Relaxed structures: Pna21 ZnSiN2(010) on Pnma BeAl2O4(101)

2 cells of ZnSiN2(010) on 1 of BeAl2O4(101), with [100] along [010]; the film is strained by +4.4% and +3.3% in the plane and −2.2% along its normal. The learned potential PET-MAD placed the film on the substrate, for up to three pairs of terminations. DFT then relaxed up to 6 Å on each side of the interface, with the rest of the substrate held and the rest of the film rigid, and the same atoms of each slab alone.

The interface (40 Al, 20 Be, 48 N, 80 O, 24 Si and 24 Zn atoms), relaxed in r2SCAN+rVV10:
236
Lattice="5.4603 0 0 0 10.3644 0 0 0 51.84" pbc="T T F"
Be 4.094 2.977 6.772
O 2.878 3.815 7.101
O 5.31 3.815 7.102
Be 1.362 6.545 7.505
O 1.364 8.084 7.462
O 4.094 8.642 7.522
O 4.095 1.707 7.773
Al 4.094 5.035 7.853
Al 4.095 10.342 8.047
O 1.365 1.666 8.309
O 0.03 6.17 8.277
O 2.697 6.17 8.274
Al 0.069 2.843 8.688
Al 2.662 2.843 8.687
Al 2.735 8.07 8.656
Al 5.454 8.07 8.655
O 2.802 9.923 9.232
O 5.388 9.922 9.234
O 4.095 3.918 9.315
O 1.365 3.943 9.535
Al 1.365 0.601 9.85
Al 1.365 5.741 9.925
O 1.364 7.635 9.952
O 4.095 7.92 10.035
Be 4.095 9.532 10.229
O 0.074 1.96 10.452
O 2.655 1.96 10.451
Be 4.096 4.647 10.691
Be 1.365 2.897 10.855
O 2.825 5.623 11.078
O 5.365 5.624 11.079
Be 1.365 8.312 11.384
O 1.365 9.991 11.47
Al 4.095 1.847 11.648
O 4.095 10.26 11.578
Al 4.095 7.041 11.684
O 4.095 3.668 12.005
O 1.365 3.556 12.279
O 0.083 8.037 12.397
O 2.647 8.037 12.397
Al 0 4.723 12.769
Al 2.73 4.723 12.769
Al 0 9.906 12.769
Al 2.73 9.906 12.769
O 2.813 1.41 13.141
O 5.377 1.41 13.141
O 4.095 5.891 13.259
O 1.365 5.779 13.533
Al 1.365 2.401 13.838
Al 1.365 7.603 13.878
O 1.365 9.54 13.981
Be 4.095 1.145 14.132
O 4.095 9.822 14.069
O 0.083 3.82 14.446
O 2.647 3.82 14.446
Be 4.095 6.576 14.659
Be 1.365 4.752 14.874
O 2.813 7.507 15.086
O 5.377 7.507 15.086
Be 1.365 10.182 15.401
O 1.365 1.505 15.463
O 4.095 1.788 15.551
Al 4.095 3.724 15.654
Al 4.095 8.926 15.695
O 4.095 5.548 15.999
O 1.365 5.436 16.273
O 0.083 9.918 16.391
O 2.647 9.918 16.391
Al 0 1.421 16.763
Al 2.73 1.421 16.763
Al 0 6.604 16.763
Al 2.73 6.604 16.763
O 2.813 3.29 17.135
O 5.377 3.29 17.135
O 4.095 7.771 17.253
O 1.365 7.659 17.527
Al 1.365 4.282 17.832
Al 1.365 9.483 17.872
O 1.365 1.055 17.975
O 4.095 1.338 18.063
Be 4.095 3.026 18.126
O 0.083 5.7 18.44
O 2.647 5.7 18.44
Be 4.095 8.456 18.653
Be 1.365 6.632 18.868
O 2.813 9.388 19.08
O 5.377 9.388 19.08
Be 1.365 1.698 19.395
O 1.365 3.385 19.457
O 4.095 3.668 19.546
Al 4.095 5.605 19.648
Al 4.095 0.442 19.689
O 4.095 7.429 19.993
O 1.365 7.317 20.267
O 0.083 1.433 20.385
O 2.647 1.433 20.385
Al 0 3.302 20.757
Al 2.73 3.302 20.757
Al 0 8.484 20.757
Al 2.73 8.484 20.757
O 2.813 5.17 21.13
O 5.377 5.17 21.13
O 4.095 9.651 21.247
O 1.365 9.539 21.521
Al 1.364 6.168 21.844
Al 1.368 0.997 21.86
O 1.367 2.951 21.95
O 4.097 3.219 22.053
Be 4.099 4.899 22.154
O 0.086 7.575 22.458
O 2.638 7.582 22.458
Be 4.118 10.309 22.661
Be 1.354 8.546 22.826
O 2.812 0.883 23.051
O 5.398 0.891 23.061
Be 1.367 3.691 23.296
O 1.368 5.298 23.499
O 4.107 5.557 23.614
Al 4.107 2.256 23.669
Al 4.087 7.461 23.665
O 4.114 9.272 23.982
O 1.344 9.28 24.198
O 0.071 3.294 24.29
O 2.673 3.296 24.288
Al 2.788 0.029 24.757
Al 5.424 0.038 24.824
Al 0.011 5.165 24.892
Al 2.734 5.155 24.882
O 4.101 1.167 25.194
O 2.779 7.008 25.245
O 5.419 7.034 25.304
Al 1.373 2.853 25.456
Al 1.384 8.145 25.618
O 1.387 1.115 25.658
O 1.365 4.548 25.982
O 4.108 5.093 26.147
Be 4.099 6.759 26.337
O 2.65 9.372 26.286
O 0.195 9.432 26.47
Be 1.494 10.278 26.893
Zn 4.107 9.389 27.774
N 3.889 7.394 27.917
Zn 3.87 4.351 28.006
N 3.828 2.411 28.062
N 1.946 0.228 28.43
N 2.108 5.292 28.507
Si 2.412 1.826 28.614
Si 2.435 6.894 28.558
N 1.401 7.889 29.473
Zn 4.956 1.791 29.587
N 1.321 2.697 29.58
Zn 5.009 6.968 29.593
Si 1.282 4.458 29.743
Si 1.27 9.651 29.698
N 5.049 4.924 29.843
N 5.012 10.054 29.779
N 2.308 4.892 31.139
N 2.3 10.083 31.073
Si 4.029 4.407 31.2
Si 4.017 9.581 31.161
Zn 2.182 1.827 31.311
Zn 2.191 6.98 31.296
N 4.106 7.802 31.323
N 4.098 2.634 31.355
N 4.72 0.035 32.558
N 4.732 5.224 32.59
Si 4.788 1.807 32.724
Si 4.794 6.992 32.723
Zn 1.177 9.592 32.736
Zn 1.176 4.397 32.758
N 1.034 2.301 32.908
N 1.042 7.495 32.894
N 3.775 2.305 34.098
N 3.775 7.487 34.098
Si 2.066 1.813 34.257
Zn 3.919 4.405 34.266
Si 2.066 6.995 34.257
Zn 3.919 9.587 34.266
N 1.997 0.04 34.416
N 1.997 5.222 34.416
N 1.367 2.632 35.634
N 1.367 7.814 35.634
Zn 4.892 1.815 35.781
Si 1.29 4.405 35.791
Zn 4.892 6.997 35.781
Si 1.29 9.587 35.791
N 5.038 4.896 35.945
N 5.038 10.078 35.945
N 2.308 4.898 37.157
N 2.308 10.08 37.157
Zn 2.162 1.816 37.321
Si 4.019 4.405 37.312
Zn 2.162 6.998 37.321
Si 4.019 9.588 37.312
N 4.098 2.631 37.465
N 4.098 7.814 37.465
N 4.728 0.039 38.688
N 4.728 5.221 38.688
Si 4.797 1.812 38.843
Zn 1.19 4.405 38.836
Si 4.797 6.995 38.843
Zn 1.19 9.588 38.836
N 1.045 2.304 39.001
N 1.045 7.486 39.001
N 3.775 2.305 40.204
N 3.775 7.487 40.204
Si 2.065 1.812 40.37
Zn 3.918 4.403 40.362
Si 2.065 6.995 40.37
Zn 3.918 9.585 40.362
N 1.999 0.04 40.513
N 1.999 5.222 40.513
N 1.369 2.628 41.749
N 1.369 7.811 41.749
Zn 4.905 1.816 41.834
Zn 4.905 6.998 41.834
Si 1.3 4.4 41.887
Si 1.3 9.582 41.887
N 5.037 4.884 42.023
N 5.037 10.066 42.023
N 2.317 4.908 43.266
N 2.317 10.09 43.266
Si 4.015 4.432 43.425
Si 4.015 9.615 43.425
Zn 2.218 1.806 43.529
Zn 2.218 6.989 43.529
N 4.063 2.658 43.607
N 4.063 7.84 43.607
Si 5.117 1.743 44.604
Si 5.117 6.925 44.604
N 4.797 0.1 44.719
N 4.797 5.283 44.719
Zn 1.059 4.277 44.803
Zn 1.059 9.459 44.803
N 1.091 2.392 45.079
N 1.091 7.574 45.079

The strained slab of Pna21 ZnSiN2(010) alone (48 N, 24 Si and 24 Zn atoms), relaxed in r2SCAN+rVV10:
96
Lattice="5.4603 0 0 0 10.3644 0 0 0 30.24" pbc="T T F"
N 3.838 2.381 6.597
N 3.838 7.563 6.597
N 2.078 0.098 6.947
Zn 3.812 4.273 6.867
N 2.078 5.28 6.948
Zn 3.812 9.455 6.867
Si 2.396 1.74 7.052
Si 2.396 6.923 7.052
Zn 4.96 1.799 8.148
N 1.344 2.656 8.06
Zn 4.96 6.981 8.148
N 1.344 7.838 8.061
Si 1.295 4.431 8.239
Si 1.296 9.613 8.239
N 5.057 4.908 8.405
N 5.058 10.09 8.405
N 2.319 4.879 9.641
N 2.318 10.061 9.641
Zn 2.187 1.812 9.83
Si 4.038 4.398 9.781
Zn 2.187 6.995 9.83
Si 4.038 9.58 9.781
N 4.11 2.629 9.922
N 4.11 7.811 9.922
N 4.74 0.039 11.155
N 4.74 5.221 11.156
Si 4.805 1.81 11.297
Zn 1.2 4.4 11.305
Si 4.805 6.992 11.297
Zn 1.199 9.582 11.305
N 1.055 2.3 11.463
N 1.055 7.482 11.463
N 3.787 2.3 12.667
N 3.787 7.483 12.667
Si 2.078 1.809 12.826
Zn 3.931 4.401 12.835
Si 2.078 6.991 12.826
Zn 3.931 9.583 12.835
N 2.008 0.036 12.985
N 2.008 5.218 12.985
N 1.378 2.627 14.203
N 1.378 7.809 14.203
Zn 4.903 1.81 14.35
Zn 4.903 6.992 14.35
Si 1.301 4.4 14.36
Si 1.301 9.582 14.36
N 5.05 4.892 14.515
N 5.05 10.074 14.515
N 2.32 4.894 15.726
N 2.32 10.076 15.726
Zn 2.174 1.812 15.89
Si 4.031 4.401 15.881
Zn 2.174 6.994 15.89
Si 4.031 9.583 15.881
N 4.11 2.627 16.035
N 4.11 7.809 16.035
N 4.739 0.034 17.257
N 4.739 5.216 17.257
Si 4.809 1.808 17.413
Zn 1.202 4.401 17.406
Si 4.809 6.99 17.413
Zn 1.202 9.583 17.406
N 1.057 2.3 17.571
N 1.057 7.482 17.571
N 3.787 2.3 18.773
N 3.787 7.483 18.773
Si 2.076 1.808 18.939
Zn 3.93 4.399 18.931
Si 2.076 6.99 18.939
Zn 3.93 9.581 18.931
N 2.011 0.035 19.083
N 2.011 5.218 19.083
N 1.381 2.624 20.318
N 1.381 7.806 20.318
Zn 4.916 1.811 20.403
Zn 4.916 6.994 20.403
Si 1.311 4.396 20.457
Si 1.311 9.578 20.457
N 5.048 4.88 20.593
N 5.048 10.062 20.593
N 2.329 4.904 21.835
N 2.329 10.086 21.835
Si 4.026 4.428 21.994
Si 4.026 9.61 21.994
Zn 2.23 1.802 22.099
Zn 2.23 6.984 22.099
N 4.074 2.653 22.176
N 4.074 7.835 22.176
Si 5.129 1.739 23.173
Si 5.129 6.921 23.173
N 4.808 0.096 23.288
N 4.808 5.278 23.288
Zn 1.07 4.273 23.372
Zn 1.07 9.455 23.372
N 1.102 2.388 23.648
N 1.102 7.57 23.648

The interface (40 Al, 20 Be, 48 N, 80 O, 24 Si and 24 Zn atoms), relaxed in r2SCAN+rVV10:
236
Lattice="5.4603 0 0 0 10.3644 0 0 0 51.2" pbc="T T F"
Be 4.094 2.977 6.584
O 2.878 3.815 6.912
O 5.31 3.815 6.914
Be 1.362 6.545 7.317
O 1.364 8.084 7.273
O 4.094 8.642 7.334
O 4.095 1.707 7.584
Al 4.094 5.035 7.665
Al 4.095 10.342 7.859
O 1.365 1.666 8.12
O 0.03 6.17 8.088
O 2.697 6.17 8.086
Al 0.069 2.843 8.5
Al 2.662 2.843 8.499
Al 2.735 8.07 8.467
Al 5.454 8.07 8.467
O 2.802 9.923 9.044
O 5.388 9.922 9.046
O 4.095 3.918 9.127
O 1.365 3.943 9.347
Al 1.365 0.601 9.662
Al 1.365 5.741 9.737
O 1.364 7.635 9.764
O 4.095 7.92 9.847
Be 4.095 9.532 10.041
O 0.074 1.96 10.264
O 2.655 1.96 10.263
Be 4.096 4.647 10.503
Be 1.365 2.897 10.667
O 2.825 5.623 10.89
O 5.365 5.624 10.891
Be 1.365 8.312 11.195
O 1.365 9.991 11.282
O 4.095 10.26 11.39
Al 4.095 1.847 11.46
Al 4.095 7.041 11.496
O 4.095 3.668 11.816
O 1.365 3.556 12.091
O 0.083 8.037 12.209
O 2.647 8.037 12.209
Al 0 4.723 12.581
Al 2.73 4.723 12.581
Al 0 9.906 12.581
Al 2.73 9.906 12.581
O 2.813 1.41 12.953
O 5.377 1.41 12.953
O 4.095 5.891 13.071
O 1.365 5.779 13.345
Al 1.365 2.401 13.649
Al 1.365 7.603 13.689
O 1.365 9.54 13.793
Be 4.095 1.145 13.943
O 4.095 9.822 13.881
O 0.083 3.82 14.258
O 2.647 3.82 14.258
Be 4.095 6.576 14.47
Be 1.365 4.752 14.685
O 2.813 7.507 14.898
O 5.377 7.507 14.898
Be 1.365 10.182 15.212
O 1.365 1.505 15.275
O 4.095 1.788 15.363
Al 4.095 3.724 15.466
Al 4.095 8.926 15.506
O 4.095 5.548 15.811
O 1.365 5.436 16.085
O 0.083 9.918 16.203
O 2.647 9.918 16.203
Al 0 1.421 16.575
Al 2.73 1.421 16.575
Al 0 6.604 16.575
Al 2.73 6.604 16.575
O 2.813 3.29 16.947
O 5.377 3.29 16.947
O 4.095 7.771 17.065
O 1.365 7.659 17.339
Al 1.365 4.282 17.643
Al 1.365 9.483 17.684
O 1.365 1.055 17.787
O 4.095 1.338 17.875
Be 4.095 3.026 17.937
O 0.083 5.7 18.252
O 2.647 5.7 18.252
Be 4.095 8.456 18.465
Be 1.365 6.632 18.679
O 2.813 9.388 18.892
O 5.377 9.388 18.892
Be 1.365 1.698 19.206
O 1.365 3.385 19.269
O 4.095 3.668 19.357
Al 4.095 0.442 19.501
Al 4.095 5.605 19.46
O 4.095 7.429 19.805
O 1.365 7.317 20.079
O 0.083 1.433 20.197
O 2.647 1.433 20.197
Al 0 3.302 20.569
Al 2.73 3.302 20.569
Al 0 8.484 20.569
Al 2.73 8.484 20.569
O 2.813 5.17 20.941
O 5.377 5.17 20.941
O 4.095 9.651 21.059
O 1.365 9.539 21.333
Al 1.343 1.014 21.672
Al 1.368 6.13 21.663
O 1.362 2.945 21.794
O 4.11 3.207 21.836
Be 4.102 4.871 21.976
O 0.075 7.586 22.239
O 2.62 7.587 22.281
Be 4.098 10.317 22.479
Be 1.323 8.572 22.606
O 2.789 0.878 22.838
O 5.367 0.891 22.882
Be 1.435 3.562 23.257
O 1.396 5.271 23.326
O 4.152 5.532 23.424
Al 4.101 7.438 23.411
Al 4.061 2.297 23.465
O 4.058 9.274 23.853
O 1.271 9.301 23.999
O 2.759 3.342 24.073
O 0.016 3.282 24.189
Al 2.7 0.105 24.529
Al 0.097 5.163 24.619
Al 5.384 0.092 24.66
Al 2.796 5.002 24.761
O 0.037 7.101 24.902
O 4.041 1.194 24.991
O 2.919 6.94 24.993
Al 1.523 7.971 25.185
O 1.398 1.166 25.428
O 1.361 4.497 25.838
Al 0.565 2.798 25.854
O 4.341 5.208 26.048
Be 4.293 7.004 25.952
O 2.335 9.182 26.108
O 5.396 10.041 26.574
Be 1.613 0.067 26.714
N 4.917 2.356 27.393
N 4.551 7.386 27.521
Si 4.632 0.647 27.713
Si 4.42 5.707 27.806
Zn 3.152 3.19 27.942
Zn 2.984 8.493 27.919
N 2.9 0.265 27.968
N 2.894 5.105 28.116
N 0.147 5.218 29.003
N 0.168 0.134 29.104
Zn 0.018 8.331 29.096
Zn 0.103 3.176 29.187
Si 1.871 0.647 29.329
Si 1.827 5.734 29.262
N 1.972 2.404 29.424
N 1.9 7.542 29.371
N 2.482 4.982 30.722
Zn 4.431 5.761 30.749
N 2.55 10.133 30.664
Zn 4.475 0.599 30.771
Si 2.624 3.223 30.828
Si 2.603 8.355 30.78
N 4.34 2.714 30.911
N 4.318 7.868 30.892
N 1.575 7.878 32.135
N 1.587 2.68 32.154
Zn 1.718 0.587 32.328
Si 5.343 3.191 32.293
Zn 1.699 5.8 32.348
Si 5.325 8.364 32.274
N 5.25 4.959 32.444
N 5.257 10.135 32.448
N 4.633 2.368 33.669
N 4.633 7.55 33.669
Si 4.556 0.595 33.826
Zn 2.698 3.185 33.816
Si 4.556 5.777 33.826
Zn 2.698 8.367 33.816
N 2.845 0.104 33.98
N 2.845 5.286 33.98
N 0.114 0.102 35.192
N 0.114 5.284 35.192
Si 1.825 0.594 35.347
Si 1.825 5.777 35.347
Zn 5.429 3.184 35.356
Zn 5.429 8.366 35.356
N 1.905 2.369 35.501
N 1.905 7.551 35.501
N 2.534 4.961 36.723
N 2.534 10.143 36.723
Zn 4.456 0.595 36.871
Si 2.603 3.187 36.879
Zn 4.456 5.777 36.871
Si 2.603 8.369 36.879
N 4.312 2.696 37.037
N 4.312 7.878 37.037
N 1.581 2.695 38.239
N 1.581 7.877 38.239
Zn 1.725 0.595 38.407
Si 5.333 3.187 38.398
Zn 1.725 5.777 38.407
Si 5.333 8.369 38.398
N 5.263 4.96 38.557
N 5.263 10.142 38.557
N 4.633 2.368 39.775
N 4.633 7.55 39.775
Si 4.561 0.594 39.938
Zn 2.709 3.19 39.91
Si 4.561 5.776 39.938
Zn 2.709 8.372 39.91
N 2.852 0.102 40.079
N 2.852 5.284 40.079
N 0.114 0.108 41.303
N 0.114 5.29 41.303
Si 1.827 0.6 41.435
Zn 0.001 3.197 41.407
Si 1.827 5.782 41.435
Zn 0.001 8.379 41.407
N 1.924 2.379 41.585
N 1.924 7.561 41.585
N 2.511 4.97 42.837
N 2.511 10.152 42.837
Si 2.59 3.201 43.005
Si 2.59 8.384 43.005
Zn 4.37 0.622 43.086
Zn 4.37 5.805 43.086
N 4.277 2.673 43.193
N 4.277 7.855 43.193
Si 0.022 3.417 44.177
Si 0.022 8.599 44.177
Zn 1.423 0.732 44.328
N 1.533 2.661 44.282
Zn 1.423 5.915 44.328
N 1.533 7.843 44.282
N 5.265 4.971 44.633
N 5.265 10.153 44.633

The strained slab of Pna21 ZnSiN2(010) alone (48 N, 24 Si and 24 Zn atoms), relaxed in r2SCAN+rVV10:
96
Lattice="5.4603 0 0 0 10.3644 0 0 0 30.24" pbc="T T F"
N 4.626 2.385 6.602
N 4.626 7.567 6.602
Zn 2.989 3.311 6.893
Zn 2.989 8.493 6.893
N 2.907 0.07 6.953
Si 4.418 0.824 7.039
N 2.907 5.252 6.953
Si 4.418 6.007 7.039
N 0.159 0.08 8.033
N 0.159 5.262 8.033
Zn 0.065 3.212 8.143
Zn 0.066 8.394 8.143
Si 1.845 0.607 8.223
Si 1.845 5.789 8.223
N 1.919 2.374 8.398
N 1.919 7.556 8.398
N 2.507 4.966 9.646
N 2.507 10.149 9.646
Zn 4.422 0.604 9.822
Si 2.604 3.19 9.794
Zn 4.422 5.787 9.822
Si 2.604 8.373 9.794
N 4.313 2.699 9.934
N 4.313 7.881 9.934
N 1.578 2.694 11.151
N 1.577 7.876 11.151
Zn 1.715 0.601 11.317
Si 5.329 3.183 11.293
Zn 1.715 5.783 11.317
Si 5.329 8.366 11.293
N 5.255 4.957 11.455
N 5.255 10.139 11.455
N 4.632 2.368 12.678
N 4.632 7.55 12.678
Si 4.556 0.595 12.835
Zn 2.697 3.185 12.825
Si 4.556 5.777 12.835
Zn 2.697 8.367 12.825
N 2.844 0.103 12.99
N 2.844 5.286 12.99
N 0.114 0.102 14.201
N 0.114 5.284 14.201
Si 1.825 0.594 14.356
Zn 5.428 3.184 14.365
Si 1.825 5.776 14.356
Zn 5.428 8.366 14.365
N 1.904 2.368 14.51
N 1.904 7.551 14.51
N 2.533 4.961 15.732
N 2.533 10.143 15.732
Zn 4.456 0.594 15.881
Si 2.603 3.187 15.888
Zn 4.456 5.777 15.881
Si 2.603 8.369 15.888
N 4.311 2.696 16.046
N 4.311 7.878 16.046
N 1.58 2.695 17.249
N 1.58 7.877 17.249
Zn 1.725 0.595 17.416
Si 5.332 3.187 17.407
Zn 1.725 5.777 17.416
Si 5.332 8.369 17.407
N 5.263 4.959 17.566
N 5.263 10.142 17.566
N 4.632 2.368 18.785
N 4.632 7.55 18.785
Si 4.561 0.594 18.947
Zn 2.709 3.19 18.919
Si 4.561 5.776 18.947
Zn 2.709 8.372 18.919
N 2.851 0.102 19.088
N 2.851 5.284 19.088
N 0.114 0.108 20.312
N 0.114 5.29 20.312
Si 1.826 0.6 20.444
Zn 0 3.197 20.417
Si 1.826 5.782 20.444
Zn 0 8.379 20.417
N 1.924 2.379 20.595
N 1.924 7.561 20.595
N 2.51 4.97 21.846
N 2.51 10.152 21.846
Si 2.589 3.201 22.015
Si 2.589 8.383 22.015
Zn 4.369 0.622 22.096
Zn 4.369 5.804 22.096
N 4.276 2.672 22.203
N 4.276 7.855 22.203
Si 0.021 3.417 23.186
Si 0.021 8.599 23.186
Zn 1.422 0.732 23.337
N 1.533 2.661 23.291
Zn 1.422 5.914 23.337
N 1.533 7.843 23.291
N 5.264 4.97 23.642
N 5.264 10.153 23.642
